Relaxed structures from a DFT study of CH3 adsorbed on Rh(111) precovered with 7.9 CH3 per nm²

They can include metastable forms and reference structures, such as a clean host or a free molecule. Learned potentials proposed many of the starting structures, and made any amorphous part.

A slab (C9H27Rh64), relaxed in rev-vdW-DF2 with the first 32 atoms held:
100
Lattice="10.7803 0 0 -5.3901 9.336 0 0 0 22.5" pbc="T T F"
Rh 0 1.556 6
Rh 2.695 1.556 6
Rh 5.39 1.556 6
Rh 8.085 1.556 6
Rh -1.347 3.89 6
Rh 1.347 3.89 6
Rh 4.043 3.89 6
Rh 6.738 3.89 6
Rh -2.695 6.224 6
Rh 0 6.224 6
Rh 2.695 6.224 6
Rh 5.39 6.224 6
Rh -4.043 8.558 6
Rh -1.348 8.558 6
Rh 1.348 8.558 6
Rh 4.043 8.558 6
Rh 1.347 0.778 8.2
Rh 4.043 0.778 8.2
Rh 6.738 0.778 8.2
Rh 9.433 0.778 8.2
Rh 0 3.112 8.2
Rh 2.695 3.112 8.2
Rh 5.39 3.112 8.2
Rh 8.085 3.112 8.2
Rh -1.347 5.446 8.2
Rh 1.347 5.446 8.2
Rh 4.043 5.446 8.2
Rh 6.738 5.446 8.2
Rh -2.695 7.78 8.2
Rh 0 7.78 8.2
Rh 2.695 7.78 8.2
Rh 5.39 7.78 8.2
Rh 1.336 7.004 10.343
Rh 4.047 7.013 10.339
Rh 0.019 0.009 10.409
Rh 2.693 0.009 10.427
Rh 5.365 0 10.389
Rh 8.084 0.01 10.351
Rh -1.341 2.325 10.381
Rh 1.347 2.316 10.411
Rh 4.018 2.328 10.409
Rh 6.729 2.333 10.353
Rh -2.699 4.688 10.358
Rh 0.005 4.653 10.359
Rh 2.685 4.654 10.382
Rh 5.37 4.671 10.359
Rh -4.033 7.027 10.388
Rh -1.354 7.014 10.404
Rh 5.375 1.577 12.537
Rh -1.391 3.885 12.483
Rh 6.715 3.916 12.47
Rh -0.019 6.2 12.526
Rh 2.717 6.239 12.497
Rh 5.4 6.225 12.489
Rh 1.336 8.546 12.508
Rh 4.027 8.579 12.518
Rh 8.012 1.591 12.582
Rh 1.322 3.922 12.595
Rh 4.051 3.932 12.637
Rh -2.702 6.196 12.633
Rh -0.076 1.573 12.65
Rh 2.676 1.585 12.651
Rh -4.07 8.544 12.652
Rh -1.327 8.544 12.658
C 2.704 7.767 14.198
C 6.991 1.806 14.421
C 0.819 4.838 14.431
H 5.874 1.716 14.533
H 0.262 5.816 14.508
C 4.452 4.405 14.641
C -2.618 5.471 14.601
H 2.78 6.748 14.636
H 1.779 8.218 14.623
H 3.559 8.341 14.625
C 2.744 1.728 14.74
C -0.574 1.774 14.683
C -4.49 8.088 14.661
C -0.906 8.463 14.713
H -2.032 4.547 14.754
H 4.786 5.44 14.824
H 5.636 7.215 14.82
H -1.184 2.658 14.914
H 7.253 2.776 14.872
H 9.658 0.896 15.046
H 7.408 0.991 15.031
H 5.219 3.727 15.039
H 0.197 4.113 14.967
H 1.758 5.004 14.974
H 7.145 5.299 14.98
H -0.446 7.515 15.017
H -0.252 9.284 15.029
H 2.241 0.843 15.141
H 3.784 1.755 15.082
H 2.231 2.638 15.065
H -3.533 7.872 15.141
H -4.96 8.964 15.117
H 0.39 1.851 15.195
H 3.514 4.241 15.186
H -2.135 6.272 15.176
H -1.87 8.575 15.218

A slab (C9H27Rh64), relaxed in rev-vdW-DF2 with the first 32 atoms held:
100
Lattice="10.7803 0 0 -5.3901 9.336 0 0 0 22.5" pbc="T T F"
Rh 0 1.556 6
Rh 2.695 1.556 6
Rh 5.39 1.556 6
Rh 8.085 1.556 6
Rh -1.347 3.89 6
Rh 1.347 3.89 6
Rh 4.043 3.89 6
Rh 6.738 3.89 6
Rh -2.695 6.224 6
Rh 0 6.224 6
Rh 2.695 6.224 6
Rh 5.39 6.224 6
Rh -4.043 8.558 6
Rh -1.348 8.558 6
Rh 1.348 8.558 6
Rh 4.043 8.558 6
Rh 1.347 0.778 8.2
Rh 4.043 0.778 8.2
Rh 6.738 0.778 8.2
Rh 9.433 0.778 8.2
Rh 0 3.112 8.2
Rh 2.695 3.112 8.2
Rh 5.39 3.112 8.2
Rh 8.085 3.112 8.2
Rh -1.347 5.446 8.2
Rh 1.347 5.446 8.2
Rh 4.043 5.446 8.2
Rh 6.738 5.446 8.2
Rh -2.695 7.78 8.2
Rh 0 7.78 8.2
Rh 2.695 7.78 8.2
Rh 5.39 7.78 8.2
Rh 8.086 0.009 10.346
Rh 1.342 6.997 10.332
Rh 4.043 7.004 10.343
Rh 0.013 0.012 10.405
Rh 2.693 0.013 10.416
Rh 5.367 0.003 10.38
Rh -1.337 2.332 10.401
Rh 1.345 2.319 10.425
Rh 4.017 2.327 10.415
Rh 6.73 2.331 10.353
Rh 0.009 4.644 10.374
Rh 2.684 4.645 10.393
Rh -2.7 4.68 10.352
Rh 5.362 4.674 10.377
Rh -4.036 7.025 10.377
Rh -1.355 7.013 10.372
Rh 5.377 1.565 12.542
Rh -1.386 3.889 12.539
Rh 6.703 3.903 12.467
Rh 0.001 6.215 12.475
Rh 2.699 6.222 12.511
Rh 5.41 6.231 12.518
Rh 1.339 8.537 12.498
Rh 4.018 8.573 12.505
Rh 8.014 1.576 12.585
Rh 1.336 3.912 12.637
Rh -2.677 6.183 12.578
Rh -4.056 8.517 12.616
Rh -1.323 8.527 12.638
Rh 2.675 1.539 12.653
Rh -0.077 1.557 12.667
Rh 4.053 3.921 12.65
C 2.636 7.697 14.202
C 6.982 1.72 14.427
C -2.311 5.159 14.399
H 5.859 1.667 14.531
H -1.673 4.234 14.512
C 6.215 7.667 14.488
C 1.083 4.494 14.639
H 2.648 6.664 14.622
H 5.607 6.728 14.574
H 1.731 8.176 14.632
H 3.514 8.215 14.639
C 2.737 1.441 14.743
C -0.544 1.509 14.716
C 4.509 4.225 14.677
C -0.892 8.242 14.671
H 0.558 5.454 14.789
H 7.267 2.666 14.91
H 5.584 4.161 14.902
H 7.504 4.91 14.865
H -0.329 7.32 14.881
H 9.631 0.641 14.999
H 7.368 0.877 15.017
H -1.084 2.405 15.047
H 4.146 5.2 15.032
H -1.793 5.918 15.001
H -3.623 7.452 15.004
H 5.654 8.447 15.019
H 2.228 0.535 15.087
H 3.779 1.417 15.079
H 2.239 2.334 15.131
H 0.498 3.706 15.125
H 2.074 4.566 15.103
H -0.32 9.092 15.064
H 0.428 1.455 15.217
H 3.99 3.426 15.217
H -1.859 8.195 15.187

A slab (C9H27Rh64), relaxed in rev-vdW-DF2 with the first 32 atoms held:
100
Lattice="10.7803 0 0 -5.3901 9.336 0 0 0 22.5" pbc="T T F"
Rh 0 1.556 6
Rh 2.695 1.556 6
Rh 5.39 1.556 6
Rh 8.085 1.556 6
Rh -1.347 3.89 6
Rh 1.347 3.89 6
Rh 4.043 3.89 6
Rh 6.738 3.89 6
Rh -2.695 6.224 6
Rh 0 6.224 6
Rh 2.695 6.224 6
Rh 5.39 6.224 6
Rh -4.043 8.558 6
Rh -1.348 8.558 6
Rh 1.348 8.558 6
Rh 4.043 8.558 6
Rh 1.347 0.778 8.2
Rh 4.043 0.778 8.2
Rh 6.738 0.778 8.2
Rh 9.433 0.778 8.2
Rh 0 3.112 8.2
Rh 2.695 3.112 8.2
Rh 5.39 3.112 8.2
Rh 8.085 3.112 8.2
Rh -1.347 5.446 8.2
Rh 1.347 5.446 8.2
Rh 4.043 5.446 8.2
Rh 6.738 5.446 8.2
Rh -2.695 7.78 8.2
Rh 0 7.78 8.2
Rh 2.695 7.78 8.2
Rh 5.39 7.78 8.2
Rh 10.765 0.001 10.344
Rh 0.001 4.662 10.349
Rh 4.034 7.01 10.342
Rh 2.702 0.02 10.363
Rh 5.383 0.015 10.421
Rh 8.061 0.012 10.388
Rh 1.361 2.341 10.37
Rh 4.056 2.337 10.412
Rh 6.725 2.33 10.424
Rh 9.417 2.321 10.383
Rh 2.7 4.663 10.372
Rh 5.381 4.66 10.398
Rh 8.075 4.679 10.369
Rh -4.035 6.998 10.358
Rh -1.356 6.999 10.385
Rh 1.333 7.024 10.366
Rh -4.048 8.569 12.446
Rh 0.001 1.578 12.529
Rh -1.364 3.882 12.473
Rh -0.011 6.205 12.517
Rh 2.672 6.229 12.473
Rh 5.349 6.241 12.521
Rh -1.364 8.547 12.547
Rh 8.112 1.542 12.645
Rh 2.634 1.596 12.593
Rh 1.295 3.942 12.595
Rh 4.014 3.925 12.644
Rh 6.735 3.908 12.551
Rh 1.353 8.537 12.626
Rh 4.058 8.548 12.558
Rh 5.348 1.555 12.67
Rh -2.705 6.228 12.806
C 1.54 1.458 14.418
H 6.928 3.991 14.445
C 0.556 4.642 14.45
C 4.882 7.76 14.36
H -1.579 8.502 14.442
H 0.414 1.472 14.519
C 7.513 4.978 14.459
H 5.226 6.702 14.518
C -2.136 7.499 14.454
H 0.115 5.661 14.572
C 1.488 7.988 14.647
C 8.492 1.689 14.705
C 3.916 4.389 14.684
C 5.115 1.508 14.755
H 2.022 7.041 14.826
H 5.662 8.406 14.789
H 1.864 0.529 14.911
H -0.175 3.932 14.867
H 3.394 5.335 14.894
H 1.875 2.329 14.995
H 9.058 2.596 14.964
H -2.336 4.706 14.977
H -3.07 7.734 14.986
H 3.969 7.838 14.969
H 5.637 0.629 15.139
H 9.056 0.815 15.055
H 4.062 1.477 15.055
H 4.93 4.453 15.099
H 1.464 4.642 15.069
H 6.91 5.625 15.113
H -1.508 6.864 15.095
H 0.478 7.892 15.066
H 7.515 1.724 15.2
H 5.57 2.42 15.159
H 3.382 3.566 15.175
H 2.024 8.801 15.151

A slab (C9H27Rh64), relaxed in rev-vdW-DF2 with the first 32 atoms held:
100
Lattice="10.7803 0 0 -5.3901 9.336 0 0 0 22.5" pbc="T T F"
Rh 0 1.556 6
Rh 2.695 1.556 6
Rh 5.39 1.556 6
Rh 8.085 1.556 6
Rh -1.347 3.89 6
Rh 1.347 3.89 6
Rh 4.043 3.89 6
Rh 6.738 3.89 6
Rh -2.695 6.224 6
Rh 0 6.224 6
Rh 2.695 6.224 6
Rh 5.39 6.224 6
Rh -4.043 8.558 6
Rh -1.348 8.558 6
Rh 1.348 8.558 6
Rh 4.043 8.558 6
Rh 1.347 0.778 8.2
Rh 4.043 0.778 8.2
Rh 6.738 0.778 8.2
Rh 9.433 0.778 8.2
Rh 0 3.112 8.2
Rh 2.695 3.112 8.2
Rh 5.39 3.112 8.2
Rh 8.085 3.112 8.2
Rh -1.347 5.446 8.2
Rh 1.347 5.446 8.2
Rh 4.043 5.446 8.2
Rh 6.738 5.446 8.2
Rh -2.695 7.78 8.2
Rh 0 7.78 8.2
Rh 2.695 7.78 8.2
Rh 5.39 7.78 8.2
Rh -1.351 2.351 10.35
Rh 2.693 4.67 10.331
Rh 1.347 2.319 10.35
Rh 4.044 2.32 10.359
Rh 6.719 2.336 10.354
Rh -2.696 4.693 10.388
Rh -0.008 4.684 10.379
Rh 5.395 4.687 10.373
Rh -4.033 7.006 10.426
Rh -1.36 7.008 10.421
Rh 1.322 7.008 10.368
Rh 4.055 7.003 10.376
Rh -5.376 9.326 10.404
Rh -2.697 9.312 10.418
Rh -0.017 9.325 10.406
Rh 2.699 9.329 10.356
Rh 2.7 1.55 12.53
Rh -0.043 1.56 12.532
Rh 8.064 1.576 12.462
Rh 1.356 3.884 12.499
Rh 4.034 3.896 12.503
Rh 6.73 3.896 12.498
Rh 2.687 6.224 12.474
Rh 1.345 8.582 12.54
Rh 5.422 1.589 12.621
Rh -1.341 3.857 12.587
Rh 0.032 6.21 12.624
Rh 5.358 6.207 12.645
Rh 3.991 8.565 12.592
Rh -2.678 6.185 12.657
Rh -4.094 8.586 12.664
Rh -1.347 8.581 12.657
C 2.662 3.151 14.195
C -1.02 2.799 14.404
C 2.917 8.711 14.409
H -0.31 1.936 14.544
H 1.795 8.616 14.507
H 2.696 2.116 14.609
C 5.89 2.12 14.598
H 1.759 3.627 14.639
H 3.536 3.683 14.63
C 0.746 6.096 14.598
H 6.322 3.128 14.747
C -2.688 5.699 14.704
C 4.944 5.926 14.683
H 1.846 6.098 14.726
C -1.223 8.783 14.738
C -4.357 8.974 14.714
H 8.798 2.479 14.834
H 8.563 0.329 14.893
H 7.681 4.703 14.921
H 3.87 5.848 14.909
H 1.413 0.625 15.01
H 6.592 1.389 15.022
H -0.603 3.606 15.024
H 3.31 7.871 14.999
H 5.379 8.89 15.028
H 3.58 0.305 15.084
H 5.446 5.023 15.055
H 0.365 5.181 15.07
H -1.667 5.75 15.09
H 0.345 6.971 15.122
H -0.184 8.924 15.055
H 4.942 2.076 15.152
H -3.322 6.449 15.185
H 5.351 6.807 15.191
H -1.63 7.863 15.166
H -3.75 8.209 15.211

A slab (C9H27Rh64), relaxed in rev-vdW-DF2 with the first 32 atoms held:
100
Lattice="10.7803 0 0 -5.3901 9.336 0 0 0 22.5" pbc="T T F"
Rh 0 1.556 6
Rh 2.695 1.556 6
Rh 5.39 1.556 6
Rh 8.085 1.556 6
Rh -1.347 3.89 6
Rh 1.347 3.89 6
Rh 4.043 3.89 6
Rh 6.738 3.89 6
Rh -2.695 6.224 6
Rh 0 6.224 6
Rh 2.695 6.224 6
Rh 5.39 6.224 6
Rh -4.043 8.558 6
Rh -1.348 8.558 6
Rh 1.348 8.558 6
Rh 4.043 8.558 6
Rh 1.347 0.778 8.2
Rh 4.043 0.778 8.2
Rh 6.738 0.778 8.2
Rh 9.433 0.778 8.2
Rh 0 3.112 8.2
Rh 2.695 3.112 8.2
Rh 5.39 3.112 8.2
Rh 8.085 3.112 8.2
Rh -1.347 5.446 8.2
Rh 1.347 5.446 8.2
Rh 4.043 5.446 8.2
Rh 6.738 5.446 8.2
Rh -2.695 7.78 8.2
Rh 0 7.78 8.2
Rh 2.695 7.78 8.2
Rh 5.39 7.78 8.2
Rh 6.721 7.005 10.336
Rh 8.078 0.007 10.427
Rh 10.75 0.01 10.391
Rh 1.33 2.328 10.358
Rh 4.046 2.338 10.354
Rh 6.753 2.322 10.397
Rh 9.425 2.324 10.404
Rh -2.688 4.66 10.351
Rh -0.002 4.669 10.355
Rh 2.695 4.688 10.374
Rh 5.38 4.672 10.356
Rh -1.338 7.007 10.372
Rh 1.353 7.017 10.422
Rh 4.027 7.023 10.399
Rh -2.694 9.329 10.359
Rh 0.015 9.329 10.412
Rh 2.677 1.546 12.471
Rh 5.367 1.552 12.542
Rh 1.372 3.879 12.478
Rh 6.756 3.905 12.514
Rh -2.732 6.25 12.488
Rh -0.002 6.223 12.549
Rh 5.364 6.211 12.524
Rh -4.056 8.579 12.488
Rh 0.035 1.575 12.645
Rh 4.042 3.833 12.576
Rh -1.302 3.936 12.584
Rh 2.71 6.172 12.647
Rh 4.061 8.55 12.643
Rh -1.396 8.555 12.628
Rh 8.093 1.611 12.656
Rh 1.33 8.563 12.661
C 6.678 5.522 14.206
C 4.376 2.803 14.4
C -0.738 4.927 14.394
H 5.05 1.906 14.518
H -0.239 5.944 14.489
C 0.635 1.83 14.643
H 6.792 4.501 14.633
H 5.731 5.934 14.627
H -3.291 6.147 14.635
C -2.003 8.558 14.631
C 7.981 2.06 14.708
C 2.613 5.593 14.664
C 4.579 8.357 14.671
C 1.151 8.599 14.745
H 3.417 2.502 14.848
H 1.275 2.708 14.827
H 2.09 4.642 14.847
H -3.094 8.515 14.795
H -0.06 4.244 14.92
H 5.656 8.219 14.854
H 1.165 0.941 15.006
H 6.955 2.285 15.023
H 8.633 2.891 14.995
H 4.843 3.586 15.018
H -1.669 5.038 14.965
H 3.764 0.141 15.101
H 6.054 0.183 15.086
H 3.628 5.494 15.07
H 4.036 7.509 15.098
H -1.551 7.684 15.122
H 0.559 7.742 15.086
H 8.305 1.143 15.21
H -0.302 1.957 15.2
H 2.077 6.398 15.18
H 2.164 8.542 15.154
H 4.275 9.29 15.154

A slab (C8H24Rh64), relaxed in rev-vdW-DF2 with the first 32 atoms held:
96
Lattice="10.7803 0 0 -5.3901 9.336 0 0 0 22.5" pbc="T T F"
Rh 0 1.556 6
Rh 2.695 1.556 6
Rh 5.39 1.556 6
Rh 8.085 1.556 6
Rh -1.347 3.89 6
Rh 1.347 3.89 6
Rh 4.043 3.89 6
Rh 6.738 3.89 6
Rh -2.695 6.224 6
Rh 0 6.224 6
Rh 2.695 6.224 6
Rh 5.39 6.224 6
Rh -4.043 8.558 6
Rh -1.348 8.558 6
Rh 1.348 8.558 6
Rh 4.043 8.558 6
Rh 1.347 0.778 8.2
Rh 4.043 0.778 8.2
Rh 6.738 0.778 8.2
Rh 9.433 0.778 8.2
Rh 0 3.112 8.2
Rh 2.695 3.112 8.2
Rh 5.39 3.112 8.2
Rh 8.085 3.112 8.2
Rh -1.347 5.446 8.2
Rh 1.347 5.446 8.2
Rh 4.043 5.446 8.2
Rh 6.738 5.446 8.2
Rh -2.695 7.78 8.2
Rh 0 7.78 8.2
Rh 2.695 7.78 8.2
Rh 5.39 7.78 8.2
Rh 9.43 2.336 10.341
Rh 1.35 2.326 10.358
Rh 4.049 2.324 10.37
Rh 6.723 2.327 10.37
Rh -2.695 4.683 10.357
Rh -0.002 4.683 10.382
Rh 2.692 4.676 10.36
Rh 5.389 4.679 10.371
Rh -4.04 7.017 10.389
Rh -1.349 7.02 10.393
Rh 1.328 7.006 10.375
Rh 4.048 7.001 10.368
Rh -5.384 9.328 10.392
Rh -2.693 9.33 10.41
Rh -0.009 9.332 10.4
Rh 2.686 9.332 10.365
Rh -0.028 1.57 12.549
Rh 2.698 1.557 12.533
Rh 8.097 1.577 12.539
Rh -1.364 3.89 12.543
Rh 1.354 3.903 12.523
Rh 4.039 3.907 12.521
Rh 6.733 3.903 12.494
Rh -2.697 6.24 12.513
Rh 2.691 6.234 12.541
Rh 4.042 8.543 12.526
Rh 1.326 8.561 12.544
Rh 5.437 1.579 12.635
Rh 5.42 6.193 12.64
Rh -0.031 6.187 12.653
Rh -4.077 8.586 12.662
Rh -1.348 8.579 12.652
C -1.334 2.351 14.233
C 2.656 3.161 14.204
C 2.667 7.772 14.199
C 5.854 2.001 14.647
H 2.701 2.121 14.607
H 3.522 3.703 14.646
H 2.661 6.744 14.643
H 1.759 8.284 14.607
H 3.542 8.298 14.643
H 8.587 1.78 14.661
H -0.412 1.897 14.669
H -1.406 3.382 14.657
H 1.747 3.622 14.654
C -0.139 5.823 14.713
C 5.572 5.846 14.7
C -1.29 8.695 14.737
C -4.374 8.91 14.711
H 6.401 2.946 14.822
H 1.467 0.52 15.039
H 0.325 4.875 15.015
H 5.189 4.859 14.995
H -1.191 5.814 15.035
H 6.626 5.916 15.013
H 5.348 8.91 15.006
H 3.613 0.275 15.088
H 6.445 1.176 15.071
H -1.82 7.821 15.128
H -0.252 8.687 15.089
H 4.888 2.052 15.167
H 4.99 6.629 15.204
H 0.382 6.651 15.211
H -3.866 8.074 15.203
